Relaxed structures: P63/mmc MnSb(10-10) on Fm-3m NaBr(110)

1 cell of MnSb(10-10) on 1 of NaBr(110), with [1-210] along [1-10]; the film is strained by +2.2% and +1.0% in the plane and −1.8% along its normal. The learned potential PET-MAD placed the film on the substrate, for up to three pairs of terminations. DFT then relaxed up to 6 Å on each side of the interface, with the rest of the substrate held and the rest of the film rigid, and the same atoms of each slab alone.

The interface (9 Br, 8 Mn, 9 Na and 8 Sb atoms), relaxed in r2SCAN+rVV10:
34
Lattice="4.165 0 0 0 5.8901 0 0 0 44.8" pbc="T T F"
Br 0.007 2.943 6.714
Na 4.161 0 6.942
Na 2.09 2.946 8.746
Br 2.081 5.889 8.874
Br 0.001 2.944 10.906
Na 4.162 5.889 10.958
Br 2.083 0 13.01
Na 2.083 2.945 13.01
Na 0 0 15.093
Br 0 2.945 15.093
Br 2.083 0 17.175
Na 2.083 2.945 17.175
Na 4.164 5.886 19.191
Br 4.164 2.942 19.312
Br 2.08 5.886 21.211
Na 2.08 2.94 21.512
Na 4.162 5.875 23.142
Br 4.162 2.937 23.626
Sb 2.08 0 25.487
Mn 4.163 1.458 26.491
Mn 4.163 4.439 26.496
Sb 2.08 2.948 27.557
Sb 4.163 0.004 28.898
Mn 2.08 1.49 29.991
Mn 2.08 4.407 29.99
Sb 4.163 2.949 31.171
Sb 2.08 0.004 32.341
Mn 4.163 1.476 33.511
Mn 4.163 4.421 33.511
Sb 2.08 2.949 34.68
Sb 4.163 0.004 35.85
Mn 2.08 1.476 37.02
Mn 2.08 4.421 37.02
Sb 4.163 2.949 38.19

The slab of Fm-3m NaBr(110) alone (9 Br and 9 Na atoms), relaxed in r2SCAN+rVV10:
18
Lattice="4.165 0 0 0 5.8901 0 0 0 30.24" pbc="T T F"
Br 0.007 2.943 6.741
Na 4.161 0 6.97
Na 2.09 2.946 8.773
Br 2.081 5.889 8.901
Br 0.001 2.944 10.934
Na 4.162 5.889 10.985
Br 2.083 0 13.037
Na 2.083 2.945 13.037
Na 0 0 15.12
Br 0 2.945 15.12
Br 2.083 0 17.202
Na 2.083 2.945 17.202
Na 4.163 0.002 19.25
Br 0 2.946 19.295
Br 2.08 0.002 21.343
Na 2.077 2.95 21.48
Na 4.16 0.001 23.274
Br 4.154 2.946 23.499

The strained slab of P63/mmc MnSb(10-10) alone (8 Mn and 8 Sb atoms), relaxed in r2SCAN+rVV10:
16
Lattice="4.165 0 0 0 5.8901 0 0 0 25.92" pbc="T T F"
Sb 2.079 0.001 6.537
Mn 4.162 1.406 7.731
Mn 4.162 4.487 7.731
Sb 2.079 2.946 8.743
Sb 4.161 0.001 10.119
Mn 2.079 1.493 11.183
Mn 2.079 4.4 11.183
Sb 4.161 2.946 12.375
Sb 2.079 0.001 13.545
Mn 4.161 1.474 14.715
Mn 4.161 4.419 14.715
Sb 2.079 2.946 15.885
Sb 4.161 0.001 17.055
Mn 2.079 1.474 18.224
Mn 2.079 4.419 18.224
Sb 4.161 2.946 19.394
